Relaxed structures: SrPd2InSi

The amount of Ca in SrPd2InSi was varied, by putting it in place of one Sr atom in cells of 40 and 20 atoms. In each cell the atoms and the lattice relaxed.

SrPd2InSi (P4/nmm), relaxed in PBEsol:
{"group": "P4/nmm", "origin": 2, "cell": {"a": 4.34, "c": 10.676}, "sites": [["In", "2b", 0.25, 0.75, 0.5], ["Pd", "2a", 0.25, 0.75, 0], ["Pd", "2c", 0.25, 0.25, 0.3338], ["Si", "2c", 0.25, 0.25, 0.1097], ["Sr", "2c", 0.25, 0.25, 0.7656]]}

Ca substituting for Sr in SrPd2InSi (P4/nmm), 12.5% Ca, relaxed in r2SCAN:
{"group": "I4mm", "cell": {"a": 8.781, "c": 21.268}, "sites": [["Ca", "2a", 0, 0, 0.1144], ["In", "8d", 0, 0.2473, 0.2498], ["In", "8d", 0, 0.2506, 0.7493], ["Pd", "2a", 0, 0, 0.3349], ["Pd", "2a", 0, 0, 0.8322], ["Pd", "4b", 0, 0.5, 0.3326], ["Pd", "8c", 0.246, 0.246, 0.1664], ["Pd", "8d", 0, 0.2477, 0.0007], ["Pd", "8d", 0, 0.2517, 0.5005], ["Si", "2a", 0, 0, 0.4474], ["Si", "2a", 0, 0, 0.9453], ["Si", "4b", 0, 0.5, 0.446], ["Si", "8c", 0.2494, 0.2494, 0.0543], ["Sr", "2a", 0, 0, 0.6173], ["Sr", "4b", 0, 0.5, 0.1172], ["Sr", "8c", 0.2499, 0.2499, 0.3831]]}

Ca substituting for Sr in SrPd2InSi (P4/nmm), 12.5% Ca, relaxed in PBEsol:
{"group": "I4mm", "cell": {"a": 8.68, "c": 21.231}, "sites": [["Ca", "2a", 0, 0, 0.1148], ["In", "8d", 0, 0.2476, 0.2501], ["In", "8d", 0, 0.2507, 0.7491], ["Pd", "2a", 0, 0, 0.3346], ["Pd", "2a", 0, 0, 0.8317], ["Pd", "4b", 0, 0.5, 0.3324], ["Pd", "8c", 0.2456, 0.2456, 0.1668], ["Pd", "8d", 0, 0.2478, 0.0007], ["Pd", "8d", 0, 0.2515, 0.5005], ["Si", "2a", 0, 0, 0.4466], ["Si", "2a", 0, 0, 0.9443], ["Si", "4b", 0, 0.5, 0.4453], ["Si", "8c", 0.2496, 0.2496, 0.055], ["Sr", "2a", 0, 0, 0.6176], ["Sr", "4b", 0, 0.5, 0.1174], ["Sr", "8c", 0.25, 0.25, 0.8829]]}

Ca substituting for Sr in SrPd2InSi (P4/nmm), 25% Ca, relaxed in r2SCAN:
{"group": "I4mm", "cell": {"a": 6.183, "c": 21.294}, "sites": [["Ca", "2a", 0, 0, 0.8651], ["In", "8c", 0.2475, 0.2475, 0.999], ["Pd", "2a", 0, 0, 0.0846], ["Pd", "2a", 0, 0, 0.5814], ["Pd", "4b", 0, 0.5, 0.4163], ["Pd", "8c", 0.2476, 0.2476, 0.7512], ["Si", "2a", 0, 0, 0.1977], ["Si", "2a", 0, 0, 0.695], ["Si", "4b", 0, 0.5, 0.3047], ["Sr", "2a", 0, 0, 0.3677], ["Sr", "4b", 0, 0.5, 0.1329]]}

Ca substituting for Sr in SrPd2InSi (P4/nmm), 25% Ca, relaxed in PBEsol:
{"group": "I4mm", "cell": {"a": 6.128, "c": 21.179}, "sites": [["Ca", "2a", 0, 0, 0.8654], ["In", "8c", 0.2477, 0.2477, 0.9991], ["Pd", "2a", 0, 0, 0.0842], ["Pd", "2a", 0, 0, 0.5811], ["Pd", "4b", 0, 0.5, 0.4167], ["Pd", "8c", 0.2477, 0.2477, 0.7511], ["Si", "2a", 0, 0, 0.1972], ["Si", "2a", 0, 0, 0.6944], ["Si", "4b", 0, 0.5, 0.3051], ["Sr", "2a", 0, 0, 0.3678], ["Sr", "4b", 0, 0.5, 0.1327]]}
